Relaxed surfaces of Mo13C10 (Imm2)

Miller indices refer to the conventional cell with roughly a = 3.0 Å, b = 2.9 Å, c = 59.1 Å. A slab's termination, or an adsorbate's site, needn't be the most stable one. Unless it was free, the lattice is the bulk crystal's, which may come from another functional.

A (001) slab (10 C and 13 Mo atoms), relaxed in PBEsol with the first 15 atoms held:
23
Lattice="2.8665 0 0 0 2.9393 0 0 0 42.2981" pbc="T T F"
C 0 1.47 12.887
Mo 1.433 0 13.731
C 0 0 15.383
Mo 1.433 1.47 16.2
C 0 1.47 17.858
Mo 1.433 0 18.675
C 0 0 20.335
Mo 1.433 1.47 21.152
C 0 1.47 22.811
Mo 1.433 0 23.627
C 0 0 25.288
Mo 1.433 1.47 26.103
C 0 1.47 27.767
Mo 1.433 0 28.583
C 0 0 30.292
C 0 0 7.229
Mo 1.433 1.47 7.589
Mo 0 0 9.449
Mo 1.433 1.47 11.289
Mo 1.433 1.47 30.992
Mo 0 0 32.875
Mo 1.433 1.47 34.732
C 0 0 35.062
